Relaxed structures from a DFT study of an adlayer of CH3 on Ru(10-11)

They can include metastable forms and reference structures, such as a clean host or a free molecule. Learned potentials proposed many of the starting structures, and made any amorphous part.

A slab (C9H27Ru56), relaxed in rev-vdW-DF2 with the first 28 atoms held:
92
Lattice="9.7555 0 0 -4.8777 9.4871 0 0 0 22.5" pbc="T T F"
Ru 3.493 0 6
Ru 8.371 1.355 6
Ru 3.493 2.711 6
Ru -1.385 4.066 6
Ru 3.493 5.421 6
Ru -1.385 6.777 6
Ru 3.493 8.132 6
Ru 0.866 0 6.343
Ru 5.743 1.355 6.343
Ru 0.866 2.711 6.343
Ru 5.744 4.066 6.343
Ru 0.866 5.421 6.343
Ru 5.744 6.777 6.343
Ru 0.866 8.132 6.343
Ru 7.241 0 8.058
Ru 2.363 1.355 8.058
Ru 7.241 2.711 8.058
Ru 2.363 4.066 8.058
Ru -2.515 5.421 8.058
Ru 2.363 6.777 8.058
Ru -2.515 8.132 8.058
Ru 4.614 0 8.401
Ru -0.264 1.355 8.401
Ru 4.614 2.711 8.401
Ru -0.264 4.066 8.401
Ru 4.614 5.421 8.401
Ru -0.264 6.777 8.401
Ru 4.614 8.132 8.401
Ru 1.207 2.717 10.149
Ru 6.083 4.07 10.115
Ru 6.09 6.773 10.149
Ru 1.184 8.136 10.1
Ru 1.205 0.02 10.167
Ru 6.111 1.37 10.157
Ru 1.211 5.424 10.154
Ru 8.35 0.008 10.494
Ru 3.493 1.352 10.492
Ru 8.351 2.72 10.488
Ru 3.48 4.056 10.506
Ru -1.402 5.438 10.515
Ru 3.463 6.771 10.481
Ru -1.432 8.149 10.504
Ru 5.078 0.008 12.135
Ru 5.041 5.414 12.135
Ru 0.202 6.775 12.13
Ru 4.954 8.125 12.132
Ru 0.164 1.361 12.18
Ru 5.003 2.696 12.171
Ru 0.119 4.079 12.152
Ru 2.408 2.724 12.427
Ru -2.48 6.837 12.423
Ru 7.286 1.409 12.506
Ru 2.407 5.385 12.494
Ru 2.408 8.139 12.523
Ru -2.493 9.457 12.466
Ru 7.273 4.14 12.602
C 0.768 8.092 13.937
H 0.123 4.213 14.023
H 4.912 8.011 14.034
C 4.104 2.497 14.123
C 6.031 5.138 14.133
H 4.9 5.321 14.082
H 0.091 7.18 14.073
H 0.098 8.993 14.092
C -1.02 4.293 14.155
C 3.771 8.018 14.158
C 0.755 1.355 14.258
H 2.999 2.625 14.331
C -2.355 8.266 14.334
H -1.827 7.301 14.506
H 1.772 1.104 14.598
H 4.351 1.524 14.568
C 7.072 1.5 14.621
C 2.236 5.139 14.619
H 0.103 0.589 14.694
H 0.504 2.326 14.702
H 4.528 3.298 14.741
H -1.113 5.248 14.693
H 6.436 5.994 14.685
H 3.589 7.101 14.726
H -1.238 3.46 14.837
H 6.092 4.259 14.793
H 3.582 8.898 14.785
H -1.653 9.002 14.765
H 1.376 8.068 14.856
H -3.263 8.273 14.95
H 6.503 0.65 15.019
H 8.091 1.461 15.032
H 6.59 2.414 14.986
H 1.823 4.179 14.961
H 1.607 5.934 15.047
H 3.24 5.216 15.068

A slab (C10H30Ru56), relaxed in rev-vdW-DF2 with the first 28 atoms held:
96
Lattice="9.7555 0 0 -4.8777 9.4871 0 0 0 22.5" pbc="T T F"
Ru 3.493 0 6
Ru 8.371 1.355 6
Ru 3.493 2.711 6
Ru -1.385 4.066 6
Ru 3.493 5.421 6
Ru -1.385 6.777 6
Ru 3.493 8.132 6
Ru 0.866 0 6.343
Ru 5.743 1.355 6.343
Ru 0.866 2.711 6.343
Ru 5.744 4.066 6.343
Ru 0.866 5.421 6.343
Ru 5.744 6.777 6.343
Ru 0.866 8.132 6.343
Ru 7.241 0 8.058
Ru 2.363 1.355 8.058
Ru 7.241 2.711 8.058
Ru 2.363 4.066 8.058
Ru -2.515 5.421 8.058
Ru 2.363 6.777 8.058
Ru -2.515 8.132 8.058
Ru 4.614 0 8.401
Ru -0.264 1.355 8.401
Ru 4.614 2.711 8.401
Ru -0.264 4.066 8.401
Ru 4.614 5.421 8.401
Ru -0.264 6.777 8.401
Ru 4.614 8.132 8.401
Ru 1.213 0.023 10.108
Ru 6.083 4.048 10.102
Ru 1.217 5.415 10.141
Ru 6.094 6.788 10.118
Ru 6.114 1.359 10.186
Ru 1.217 2.719 10.155
Ru 1.232 8.146 10.176
Ru 3.45 1.391 10.498
Ru 8.354 2.694 10.5
Ru 3.487 4.086 10.482
Ru -1.407 5.42 10.485
Ru 3.46 6.78 10.465
Ru -1.38 8.132 10.49
Ru 3.497 9.483 10.473
Ru 0.206 1.379 12.132
Ru 5.027 2.714 12.147
Ru 0.127 4.069 12.149
Ru 5.03 5.413 12.088
Ru 5.021 8.148 12.097
Ru 0.112 9.48 12.134
Ru 0.133 6.783 12.177
Ru -2.472 6.777 12.338
Ru 2.395 5.436 12.405
Ru 7.269 4.163 12.531
Ru -2.484 9.375 12.544
Ru 7.217 1.369 12.559
Ru 2.442 8.101 12.636
Ru 2.376 2.777 12.745
H 0.119 1.304 14.021
H -0.014 4.133 14.039
H 5.02 5.612 13.999
H 5.108 7.792 13.986
H -0.003 9.353 14.006
C 3.751 0.06 14.145
H 4.994 2.689 14.065
C 6.079 5.17 14.079
C -3.663 8.369 14.095
C 1.079 1.915 14.219
C 5.982 2.123 14.173
C -1.141 3.96 14.154
H 7.982 1.004 14.276
H 2.483 5.651 14.298
C -0.143 6.753 14.298
C 2.74 6.762 14.3
C 2.846 9.375 14.315
H 3.682 1.044 14.604
H -1.231 2.978 14.626
H 6.638 5.946 14.615
H -1.209 6.702 14.574
H -3.031 7.655 14.638
C 3.016 3.479 14.731
H 0.352 5.882 14.736
H 3.753 6.811 14.723
H 1.683 1.243 14.83
H 5.69 1.258 14.771
H 6.592 2.768 14.809
H 3.867 4.163 14.759
H 5.922 4.362 14.801
H 0.277 7.643 14.768
H 3.766 9.001 14.782
H -3.919 9.153 14.815
H 0.706 2.706 14.87
H -1.386 4.739 14.885
H -1.363 8.774 14.885
H 2.048 7.107 15.078
H 2.033 9.297 15.053
H 2.173 3.976 15.237
H 3.267 2.604 15.354

A slab (C10H30Ru56), relaxed in rev-vdW-DF2 with the first 28 atoms held:
96
Lattice="9.7555 0 0 -4.8777 9.4871 0 0 0 22.5" pbc="T T F"
Ru 3.493 0 6
Ru 8.371 1.355 6
Ru 3.493 2.711 6
Ru -1.385 4.066 6
Ru 3.493 5.421 6
Ru -1.385 6.777 6
Ru 3.493 8.132 6
Ru 0.866 0 6.343
Ru 5.743 1.355 6.343
Ru 0.866 2.711 6.343
Ru 5.744 4.066 6.343
Ru 0.866 5.421 6.343
Ru 5.744 6.777 6.343
Ru 0.866 8.132 6.343
Ru 7.241 0 8.058
Ru 2.363 1.355 8.058
Ru 7.241 2.711 8.058
Ru 2.363 4.066 8.058
Ru -2.515 5.421 8.058
Ru 2.363 6.777 8.058
Ru -2.515 8.132 8.058
Ru 4.614 0 8.401
Ru -0.264 1.355 8.401
Ru 4.614 2.711 8.401
Ru -0.264 4.066 8.401
Ru 4.614 5.421 8.401
Ru -0.264 6.777 8.401
Ru 4.614 8.132 8.401
Ru 1.227 0.016 10.135
Ru 6.086 4.058 10.123
Ru 1.238 5.418 10.139
Ru 6.093 6.787 10.144
Ru 1.203 8.141 10.139
Ru 6.088 1.377 10.151
Ru 1.225 2.717 10.158
Ru 8.318 0.016 10.48
Ru 3.474 1.357 10.487
Ru -1.395 2.729 10.496
Ru 3.49 4.072 10.484
Ru -1.441 5.412 10.485
Ru 3.48 6.811 10.49
Ru -1.407 8.115 10.495
Ru 0.159 1.386 12.137
Ru 0.189 4.043 12.137
Ru 5.003 5.448 12.111
Ru 0.151 6.784 12.117
Ru 5.026 8.128 12.124
Ru 0.097 9.458 12.134
Ru 5 2.728 12.161
Ru 2.369 0.005 12.508
Ru 7.251 1.354 12.495
Ru 7.331 4.065 12.513
Ru 2.396 5.437 12.481
Ru -2.488 6.775 12.501
Ru 2.396 8.148 12.494
Ru 2.402 2.718 12.732
C 0.6 0.028 13.867
C 0.725 5.484 13.867
H -0.172 0.872 13.974
H 5.131 2.823 13.962
H 0.06 4.585 14.034
H 0.002 6.372 13.991
H 4.841 8.583 14.037
C 4.407 5.662 14.106
C -0.659 9.21 14.084
C 3.972 2.742 14.16
H 3.349 5.35 14.326
H -1.727 9.473 14.352
H 4.526 6.665 14.515
H -0.509 8.216 14.498
H 4.805 0.453 14.646
C 7.036 1.329 14.612
C -2.035 4.123 14.599
C -2.63 6.971 14.626
C 2.375 7.9 14.62
H 0.413 2.675 14.733
C 1.508 2.72 14.722
H 5.028 4.956 14.668
H 1.158 0.118 14.808
H 3.909 1.849 14.78
H 3.835 3.605 14.81
H 1.289 5.536 14.809
H -1.453 3.254 14.912
H -1.522 5.019 14.942
H 6.52 0.45 14.976
H 8.049 1.324 15.049
H 6.518 2.205 15.003
H 6.5 6.176 15.03
H 2.607 6.904 14.993
H -3.024 7.922 14.988
H 1.379 8.163 14.995
H 6.741 4.088 15.104
H -1.629 6.857 15.067
H 3.108 8.589 15.06
H 1.895 1.864 15.293
H 1.82 3.625 15.26

A slab (C10H30Ru56), relaxed in rev-vdW-DF2 with the first 28 atoms held:
96
Lattice="9.7555 0 0 -4.8777 9.4871 0 0 0 22.5" pbc="T T F"
Ru 3.493 0 6
Ru 8.371 1.355 6
Ru 3.493 2.711 6
Ru -1.385 4.066 6
Ru 3.493 5.421 6
Ru -1.385 6.777 6
Ru 3.493 8.132 6
Ru 0.866 0 6.343
Ru 5.743 1.355 6.343
Ru 0.866 2.711 6.343
Ru 5.744 4.066 6.343
Ru 0.866 5.421 6.343
Ru 5.744 6.777 6.343
Ru 0.866 8.132 6.343
Ru 7.241 0 8.058
Ru 2.363 1.355 8.058
Ru 7.241 2.711 8.058
Ru 2.363 4.066 8.058
Ru -2.515 5.421 8.058
Ru 2.363 6.777 8.058
Ru -2.515 8.132 8.058
Ru 4.614 0 8.401
Ru -0.264 1.355 8.401
Ru 4.614 2.711 8.401
Ru -0.264 4.066 8.401
Ru 4.614 5.421 8.401
Ru -0.264 6.777 8.401
Ru 4.614 8.132 8.401
Ru 1.198 0.013 10.107
Ru 6.089 4.063 10.118
Ru 1.238 5.415 10.133
Ru 6.094 6.789 10.137
Ru 6.085 1.373 10.171
Ru 1.227 2.712 10.151
Ru 1.202 8.14 10.156
Ru 8.327 0.019 10.484
Ru 3.458 1.354 10.491
Ru -1.393 2.727 10.504
Ru 3.49 4.072 10.48
Ru -1.434 5.416 10.487
Ru 3.474 6.814 10.489
Ru -1.414 8.123 10.502
Ru 0.181 1.355 12.143
Ru 5.011 2.743 12.145
Ru 0.198 4.031 12.135
Ru 4.997 5.457 12.106
Ru 0.147 6.772 12.122
Ru 5.041 8.158 12.125
Ru 0.121 9.48 12.138
Ru 7.248 1.355 12.501
Ru 7.34 4.07 12.516
Ru 2.398 5.434 12.483
Ru -2.499 6.77 12.5
Ru 2.386 8.153 12.488
Ru -2.476 9.476 12.537
Ru 2.424 2.704 12.735
C 0.503 0.001 13.911
H 5.155 3.055 13.907
C 0.723 5.461 13.855
H 4.914 0.219 14.019
H 0.054 4.554 14.001
H -0.006 6.354 13.978
C 4.024 2.791 14.14
C 4.333 5.715 14.082
C -1.01 9.242 14.095
H -0.166 0.868 14.153
H 4.79 8.589 14.213
H 3.279 5.386 14.315
H 4.436 6.72 14.489
H -0.876 8.235 14.473
H 1.352 0.073 14.607
C 6.926 1.326 14.611
C -2.013 4.085 14.605
C -2.691 6.894 14.63
C 2.247 7.917 14.614
C 1.546 2.692 14.727
H 4.954 5.022 14.661
H 4.105 1.895 14.752
H 0.451 2.646 14.75
H 3.821 3.627 14.81
H 1.248 5.496 14.821
H 3.444 0.374 14.901
H -1.45 3.202 14.918
H 6.338 0.499 15
H 6.475 2.242 14.985
H -1.482 4.97 14.952
H 6.443 6.087 15.014
H 2.488 6.926 14.996
H -3.097 7.838 15
H 1.235 8.162 14.962
H 7.935 1.242 15.05
H 6.764 4.075 15.112
H -1.695 6.773 15.082
H 2.956 8.62 15.069
H 1.939 1.837 15.296
H 1.856 3.599 15.265

A slab (C11H33Ru56), relaxed in rev-vdW-DF2 with the first 28 atoms held:
100
Lattice="9.7555 0 0 -4.8777 9.4871 0 0 0 22.5" pbc="T T F"
Ru 3.493 0 6
Ru 8.371 1.355 6
Ru 3.493 2.711 6
Ru -1.385 4.066 6
Ru 3.493 5.421 6
Ru -1.385 6.777 6
Ru 3.493 8.132 6
Ru 0.866 0 6.343
Ru 5.743 1.355 6.343
Ru 0.866 2.711 6.343
Ru 5.744 4.066 6.343
Ru 0.866 5.421 6.343
Ru 5.744 6.777 6.343
Ru 0.866 8.132 6.343
Ru 7.241 0 8.058
Ru 2.363 1.355 8.058
Ru 7.241 2.711 8.058
Ru 2.363 4.066 8.058
Ru -2.515 5.421 8.058
Ru 2.363 6.777 8.058
Ru -2.515 8.132 8.058
Ru 4.614 0 8.401
Ru -0.264 1.355 8.401
Ru 4.614 2.711 8.401
Ru -0.264 4.066 8.401
Ru 4.614 5.421 8.401
Ru -0.264 6.777 8.401
Ru 4.614 8.132 8.401
Ru 1.227 0.005 10.103
Ru 6.096 1.348 10.131
Ru 6.092 4.084 10.115
Ru 1.223 5.422 10.133
Ru 1.211 8.147 10.131
Ru 1.25 2.713 10.165
Ru 6.121 6.766 10.169
Ru 8.365 0.022 10.468
Ru 3.469 1.366 10.486
Ru 8.339 2.698 10.505
Ru 3.469 4.09 10.478
Ru -1.395 5.395 10.462
Ru 3.462 6.791 10.509
Ru -1.398 8.135 10.451
Ru 5.045 0.012 12.118
Ru 0.196 1.367 12.144
Ru 5.028 2.724 12.1
Ru 0.11 4.079 12.143
Ru 5.017 5.433 12.139
Ru 0.193 6.793 12.115
Ru 5.022 8.152 12.068
Ru 7.273 4.053 12.435
Ru 7.293 1.357 12.492
Ru 2.395 5.337 12.536
Ru -2.412 9.405 12.524
Ru 2.405 2.659 12.562
Ru 2.437 8.101 12.693
Ru -2.691 6.739 13.134
H -0.991 6.679 13.353
H 4.875 8.626 13.773
H 4.496 5.464 13.884
C 0.99 7.304 13.899
H 4.934 0.265 14.009
C -0.864 4.127 14.049
C -3.736 8.345 13.972
C 3.83 0.004 14.141
H 0.165 1.547 14.143
C 4.446 2.768 14.089
H -3.25 9.386 14.113
C 1.188 2.038 14.246
H -1.945 4.419 14.246
H 3.358 2.569 14.296
C 5.583 5.722 14.277
H -0.364 4.971 14.528
H 0.513 8.082 14.49
C 7.203 1.645 14.604
H 4.959 1.985 14.636
H -0.74 3.214 14.62
H 4.647 3.715 14.572
H 1.214 6.505 14.596
H 5.973 4.813 14.745
C 2.418 4.922 14.7
H -1.089 8.537 14.653
H 3.509 0.786 14.835
H 0.996 2.969 14.777
C 3.081 8.291 14.786
H 1.738 1.384 14.937
H 6.848 2.643 14.887
H 1.382 4.812 15.043
H -3.89 8.145 15.045
H 3.727 9.156 14.968
H 6.533 0.896 15.051
H 8.194 1.497 15.054
H 2.968 4.082 15.117
H 5.242 6.382 15.089
H 3.63 7.382 15.052
H 2.835 5.825 15.162
C -1.964 6.638 15.251
H -0.877 6.746 15.338
H 2.237 8.387 15.483
H -2.234 5.681 15.711
H -2.427 7.434 15.85

A slab (C11H33Ru56), relaxed in rev-vdW-DF2 with the first 28 atoms held:
100
Lattice="9.7555 0 0 -4.8777 9.4871 0 0 0 22.5" pbc="T T F"
Ru 3.493 0 6
Ru 8.371 1.355 6
Ru 3.493 2.711 6
Ru -1.385 4.066 6
Ru 3.493 5.421 6
Ru -1.385 6.777 6
Ru 3.493 8.132 6
Ru 0.866 0 6.343
Ru 5.743 1.355 6.343
Ru 0.866 2.711 6.343
Ru 5.744 4.066 6.343
Ru 0.866 5.421 6.343
Ru 5.744 6.777 6.343
Ru 0.866 8.132 6.343
Ru 7.241 0 8.058
Ru 2.363 1.355 8.058
Ru 7.241 2.711 8.058
Ru 2.363 4.066 8.058
Ru -2.515 5.421 8.058
Ru 2.363 6.777 8.058
Ru -2.515 8.132 8.058
Ru 4.614 0 8.401
Ru -0.264 1.355 8.401
Ru 4.614 2.711 8.401
Ru -0.264 4.066 8.401
Ru 4.614 5.421 8.401
Ru -0.264 6.777 8.401
Ru 4.614 8.132 8.401
Ru 1.194 0.003 10.11
Ru 6.104 1.353 10.14
Ru 1.193 2.7 10.149
Ru 6.085 4.072 10.091
Ru 6.101 6.793 10.119
Ru 1.214 5.43 10.154
Ru 1.23 8.165 10.155
Ru 8.341 0.016 10.513
Ru 3.454 1.367 10.488
Ru 3.483 4.033 10.452
Ru -1.422 5.434 10.508
Ru 3.47 6.781 10.462
Ru -1.372 8.109 10.494
Ru 8.338 2.702 10.563
Ru 5.018 0.017 12.12
Ru 5.102 2.697 12.09
Ru 0.11 4.052 12.141
Ru 5.021 5.401 12.072
Ru 5.006 8.105 12.098
Ru 0.198 1.328 12.173
Ru 0.205 6.801 12.167
Ru 2.374 5.429 12.394
Ru 2.412 0.042 12.524
Ru 2.439 2.804 12.48
Ru 7.268 4.162 12.529
Ru -2.434 6.824 12.498
Ru 2.426 8.214 12.732
Ru 7.315 1.421 12.824
H 5.123 7.513 13.78
H 4.752 2.541 13.867
H -0.012 9.32 13.927
H 0.126 0.886 13.975
H -0.167 3.517 14.037
C 3.757 0.095 14.089
C 5.838 2.177 14.142
C -1.126 4.117 14.133
C 5.354 5.037 14.115
C 1.256 5.789 14.122
H 0.341 6.452 14.134
C 3.997 7.759 14.057
C 1.203 0.533 14.153
H 6.344 4.586 14.352
H 4.604 4.355 14.511
H -0.926 5.099 14.536
H 3.745 6.804 14.524
H 3.744 1.057 14.588
C 2.528 3.222 14.609
H 0.953 4.872 14.605
H 5.362 5.951 14.703
C -2.241 6.888 14.657
H -3.87 9.103 14.714
H 1.623 1.26 14.843
H 5.574 1.329 14.774
H 6.193 2.961 14.807
H 1.972 6.294 14.77
H 4.127 8.511 14.837
H -1.37 8.816 14.819
C 8.161 1.383 14.91
H -1.653 3.533 14.889
H 2.908 4.21 14.886
C 1.64 8.439 14.852
H -1.212 7.122 14.966
H 0.663 7.975 14.988
H -0.693 1.98 15.053
H 3.164 2.487 15.126
H 1.523 3.135 15.052
H -2.895 7.66 15.087
H 8.393 0.367 15.213
H -2.496 5.951 15.15
H 1.561 9.472 15.173
H 7.428 1.753 15.64
H 2.324 7.954 15.561

A slab (C11H33Ru56), relaxed in rev-vdW-DF2 with the first 28 atoms held:
100
Lattice="9.7555 0 0 -4.8777 9.4871 0 0 0 22.5" pbc="T T F"
Ru 3.493 0 6
Ru 8.371 1.355 6
Ru 3.493 2.711 6
Ru -1.385 4.066 6
Ru 3.493 5.421 6
Ru -1.385 6.777 6
Ru 3.493 8.132 6
Ru 0.866 0 6.343
Ru 5.743 1.355 6.343
Ru 0.866 2.711 6.343
Ru 5.744 4.066 6.343
Ru 0.866 5.421 6.343
Ru 5.744 6.777 6.343
Ru 0.866 8.132 6.343
Ru 7.241 0 8.058
Ru 2.363 1.355 8.058
Ru 7.241 2.711 8.058
Ru 2.363 4.066 8.058
Ru -2.515 5.421 8.058
Ru 2.363 6.777 8.058
Ru -2.515 8.132 8.058
Ru 4.614 0 8.401
Ru -0.264 1.355 8.401
Ru 4.614 2.711 8.401
Ru -0.264 4.066 8.401
Ru 4.614 5.421 8.401
Ru -0.264 6.777 8.401
Ru 4.614 8.132 8.401
Ru 6.1 1.356 10.127
Ru 6.094 4.069 10.139
Ru 1.214 5.432 10.132
Ru 6.106 6.777 10.134
Ru 1.211 8.141 10.137
Ru -3.661 9.479 10.08
Ru 1.228 2.71 10.156
Ru 8.334 0.008 10.494
Ru 3.48 1.388 10.483
Ru 8.359 2.703 10.508
Ru 3.466 4.086 10.479
Ru -1.396 5.42 10.5
Ru 3.466 6.796 10.523
Ru -1.405 8.13 10.478
Ru 5.035 0.028 12.106
Ru 0.175 1.342 12.127
Ru 5.038 2.741 12.136
Ru 5.05 5.463 12.109
Ru 0.182 6.808 12.108
Ru 5.085 8.128 12.085
Ru 0.128 4.078 12.162
Ru 7.296 4.061 12.445
Ru 7.324 1.373 12.522
Ru 2.362 2.716 12.511
Ru 2.419 5.353 12.526
Ru -2.434 9.47 12.478
Ru 2.421 8.091 12.737
Ru -2.508 6.704 12.866
H -0.308 7.18 13.742
H 4.529 5.737 13.824
C -4.045 9.363 13.821
H 4.93 0.421 13.927
H 4.915 8.523 13.852
H 0.189 0.807 13.995
C 0.866 7.467 14.027
C 3.799 0.231 14.071
C -0.75 4.178 14.09
C 5.635 6.059 14.13
C 5.167 3.063 14.207
H -1.842 4.364 14.319
H 6.063 3.596 14.532
H 4.322 3.688 14.459
H 3.541 1.139 14.604
C 7.54 1.575 14.639
C 1.928 2.495 14.617
H -0.51 3.248 14.602
H -0.286 5.044 14.573
H 0.6 8.34 14.623
C 2.54 5.2 14.669
H 1.125 6.679 14.727
H 5.372 6.925 14.739
H -1.155 8.864 14.74
H 5.141 2.127 14.766
H 5.923 5.264 14.818
C 3.138 8.251 14.81
H -3.59 9.2 14.812
H 8.549 1.343 15.003
H 1.648 1.508 14.975
H 7.321 2.571 15.012
H 1.184 3.196 14.98
H 1.545 4.929 15.032
C -1.981 6.865 15.042
H 3.789 7.408 15.047
H 3.703 9.154 15
H 6.835 0.875 15.108
H 2.879 2.742 15.101
H 3.234 4.487 15.111
H 2.806 6.164 15.084
H -0.951 7.106 15.326
H -2.629 7.643 15.472
H 2.324 8.241 15.546
H -2.212 5.928 15.56

A slab (C11H33Ru56), relaxed in rev-vdW-DF2 with the first 28 atoms held:
100
Lattice="9.7555 0 0 -4.8777 9.4871 0 0 0 22.5" pbc="T T F"
Ru 3.493 0 6
Ru 8.371 1.355 6
Ru 3.493 2.711 6
Ru -1.385 4.066 6
Ru 3.493 5.421 6
Ru -1.385 6.777 6
Ru 3.493 8.132 6
Ru 0.866 0 6.343
Ru 5.743 1.355 6.343
Ru 0.866 2.711 6.343
Ru 5.744 4.066 6.343
Ru 0.866 5.421 6.343
Ru 5.744 6.777 6.343
Ru 0.866 8.132 6.343
Ru 7.241 0 8.058
Ru 2.363 1.355 8.058
Ru 7.241 2.711 8.058
Ru 2.363 4.066 8.058
Ru -2.515 5.421 8.058
Ru 2.363 6.777 8.058
Ru -2.515 8.132 8.058
Ru 4.614 0 8.401
Ru -0.264 1.355 8.401
Ru 4.614 2.711 8.401
Ru -0.264 4.066 8.401
Ru 4.614 5.421 8.401
Ru -0.264 6.777 8.401
Ru 4.614 8.132 8.401
Ru 6.102 1.335 10.14
Ru 1.213 2.705 10.145
Ru 6.114 4.071 10.114
Ru 1.214 5.429 10.106
Ru 6.106 6.791 10.147
Ru 1.196 8.134 10.122
Ru 1.226 0.02 10.162
Ru 8.364 0.001 10.511
Ru 3.498 1.365 10.483
Ru 8.36 2.706 10.517
Ru 3.453 4.088 10.454
Ru -1.383 5.407 10.474
Ru 3.46 6.793 10.499
Ru -1.424 8.136 10.479
Ru 5.066 2.699 12.06
Ru 4.995 5.401 12.069
Ru 0.145 6.795 12.116
Ru 5.054 8.147 12.123
Ru 5.051 0.012 12.188
Ru 0.186 1.324 12.163
Ru 0.149 4.049 12.152
Ru 2.423 2.751 12.396
Ru 7.284 1.396 12.511
Ru 7.241 4.114 12.477
Ru 2.423 5.409 12.486
Ru -2.565 6.815 12.576
Ru 2.435 8.144 12.643
H -1.464 8.335 12.626
Ru 2.434 0.249 13.127
C 0.7 7.975 13.658
C 5.498 4.076 13.842
H -0.394 1.054 13.883
H 4.571 4.724 13.869
H 4.651 7.703 13.888
H 0.299 9.1 13.916
H 3.154 2.959 14.1
H 5.099 3.052 14.056
C 5.677 7.185 14.067
H -1.668 4.612 14.243
C 0.676 0.741 14.27
C 0.316 3.717 14.26
C -1.838 5.717 14.272
C 3.167 1.842 14.379
H -0.837 6.094 14.505
H 5.332 6.256 14.521
H 4.219 1.645 14.593
C 7.145 1.802 14.627
H -0.535 3.118 14.594
H 1.221 3.216 14.592
C 2.647 5.367 14.626
H 0.533 7.579 14.672
H 6.024 4.324 14.773
H 0.305 4.688 14.753
C 2.794 8.43 14.799
H -4.462 9.322 14.807
H 7.224 2.848 14.93
H -3.62 7.775 14.859
H 6.188 1.414 15.013
H 0.879 1.52 15.007
H 1.779 5.893 15.044
H 3.549 5.886 14.966
H 3.696 9.011 14.974
H 7.947 1.269 15.147
H 2.668 4.367 15.074
H -2.503 5.873 15.133
H -1.694 7.876 15.065
C -1.832 8.955 15.107
H 2.617 1.849 15.331
H 2.909 7.453 15.261
H 1.983 8.948 15.319
H -0.894 9.402 15.461
H -2.609 9.205 15.842

A slab (C12H36Ru56), relaxed in rev-vdW-DF2 with the first 28 atoms held:
104
Lattice="9.7555 0 0 -4.8777 9.4871 0 0 0 22.5" pbc="T T F"
Ru 3.493 0 6
Ru 8.371 1.355 6
Ru 3.493 2.711 6
Ru -1.385 4.066 6
Ru 3.493 5.421 6
Ru -1.385 6.777 6
Ru 3.493 8.132 6
Ru 0.866 0 6.343
Ru 5.743 1.355 6.343
Ru 0.866 2.711 6.343
Ru 5.744 4.066 6.343
Ru 0.866 5.421 6.343
Ru 5.744 6.777 6.343
Ru 0.866 8.132 6.343
Ru 7.241 0 8.058
Ru 2.363 1.355 8.058
Ru 7.241 2.711 8.058
Ru 2.363 4.066 8.058
Ru -2.515 5.421 8.058
Ru 2.363 6.777 8.058
Ru -2.515 8.132 8.058
Ru 4.614 0 8.401
Ru -0.264 1.355 8.401
Ru 4.614 2.711 8.401
Ru -0.264 4.066 8.401
Ru 4.614 5.421 8.401
Ru -0.264 6.777 8.401
Ru 4.614 8.132 8.401
Ru 1.23 2.709 10.11
Ru 6.121 4.084 10.12
Ru 1.218 5.438 10.124
Ru 1.212 8.14 10.149
Ru -3.658 9.483 10.14
Ru 6.128 1.331 10.154
Ru 6.126 6.786 10.157
Ru 3.477 1.352 10.446
Ru -1.387 2.709 10.473
Ru 3.454 4.087 10.451
Ru -1.39 5.411 10.474
Ru 3.453 6.79 10.525
Ru -1.409 8.136 10.501
Ru 3.483 9.476 10.514
Ru 5.057 2.717 12.004
Ru 5.047 0.015 12.148
Ru 0.164 1.318 12.079
Ru 0.175 4.079 12.067
Ru 5.027 5.405 12.055
Ru 0.197 6.774 12.081
Ru 5.058 8.139 12.101
Ru 2.43 2.683 12.358
Ru 7.254 1.336 12.544
Ru -2.519 6.831 12.563
Ru 7.28 4.072 12.742
Ru 2.39 5.282 12.823
Ru 2.389 8.073 12.828
Ru 2.551 0.183 13.087
H 4.5 4.862 13.681
H 4.806 3.146 13.823
H -0.035 3.748 13.793
C 5.435 4.099 13.758
H -0.234 6.916 13.818
H 4.648 7.713 13.815
H 4.797 0.367 13.933
C 5.731 7.279 14.014
C 0.38 0.875 14.086
C 5.844 0.858 14.064
H 2.958 2.965 14.081
C 0.951 4.316 14.099
C 0.806 7.369 14.11
H -1.857 6.572 14.247
H 8.004 1.692 14.293
C -2.013 5.429 14.336
H 1.228 0.219 14.436
H 9.289 0.262 14.372
C 2.947 1.853 14.399
C 7.772 2.795 14.421
H 5.578 1.796 14.547
H 5.437 6.341 14.482
H 0.442 1.771 14.713
H 0.552 5.097 14.748
H 0.442 8.214 14.684
H 6.312 0.232 14.818
H 1.367 3.552 14.759
H 5.64 4.249 14.831
H -1.046 5.165 14.76
H 1.184 6.636 14.812
H -3.644 7.918 14.81
H 3.924 1.784 14.876
H -1.061 3.118 14.917
C 3.079 5.291 14.96
C 3.005 8.328 15.03
H 2.208 1.845 15.209
H 6.984 2.83 15.186
H -2.747 5.38 15.154
H 3.931 5.942 15.165
C -1.768 8.952 15.173
H 3.336 4.278 15.307
H -1.636 7.873 15.265
H 3.091 9.39 15.289
H 3.938 7.861 15.361
H 2.271 5.636 15.616
H -0.857 9.427 15.559
H 2.231 7.918 15.689
H -2.571 9.248 15.867
